Relaxed point defects in CdGeAs2 (I-42d)

Each is one defect in a periodic cell, named by the atoms that it adds and removes. Nearby atoms may have rearranged, and its site needn't be the most stable one. Unless it was free, the lattice is the bulk crystal's, which may come from another functional.

One Cd vacancy (As32Cd15Ge16), relaxed in r2SCAN:
63
Lattice="-11.9639 0 0 0 -11.9639 0 17.9458 17.9458 11.297" pbc="T T T"
Ge -9.02 -9.006 0.023
Cd -5.985 -5.982 0
Cd -0.003 -5.982 0.003
Ge -2.949 -2.957 0.022
As -1.564 -1.28 1.15
As 1.559 1.281 1.151
As -7.669 -7.48 1.411
As -1.663 -7.498 1.419
As -4.3 -4.483 1.41
As 1.658 -4.465 1.419
As -7.651 -1.495 1.426
As -4.319 1.495 1.426
Cd -0.086 -2.866 2.678
Cd 0.08 2.866 2.679
Ge -2.973 -5.979 2.833
Ge 2.968 -5.983 2.833
Cd -5.98 -2.996 2.825
Ge -2.953 -0.051 2.776
Ge 2.948 0.05 2.776
Cd -5.989 2.996 2.826
As 4.48 -4.661 4.242
As -1.464 -4.611 4.202
As -4.475 -1.334 4.235
As 1.482 -1.328 4.198
As -1.487 1.327 4.198
As 4.47 1.334 4.235
As 1.458 4.612 4.202
As -4.485 4.662 4.242
Cd 2.963 -2.988 5.636
Ge -0.002 -0.001 5.626
Ge 5.979 -0.001 5.648
Cd -2.967 2.988 5.634
Ge -0.003 5.983 5.649
Cd 2.991 3.017 5.661
Ge 5.979 5.982 5.672
Cd 8.967 8.948 5.662
As 1.318 1.499 7.056
As 7.313 1.509 7.061
As 4.652 4.497 7.099
As 10.591 4.521 7.095
As 1.368 7.442 7.096
As 7.307 7.468 7.1
As 4.646 10.454 7.062
As 10.641 10.464 7.056
Ge 6.03 3.031 8.521
Ge 11.959 3.012 8.464
Ge 5.929 8.933 8.522
Ge 11.963 8.952 8.465
Cd 2.983 11.959 8.472
Cd 8.975 11.969 8.471
Cd 8.846 5.9 8.618
Cd 3.115 6.064 8.62
As 13.477 4.322 9.878
As 10.445 7.643 9.879
As 7.474 10.299 9.872
As 13.46 10.28 9.887
As 4.485 13.63 9.871
As 10.462 13.648 9.886
As 7.26 4.42 10.145
As 4.7 7.543 10.147
Cd 11.961 5.982 11.295
Ge 14.986 8.928 11.275
Ge 8.937 15 11.274
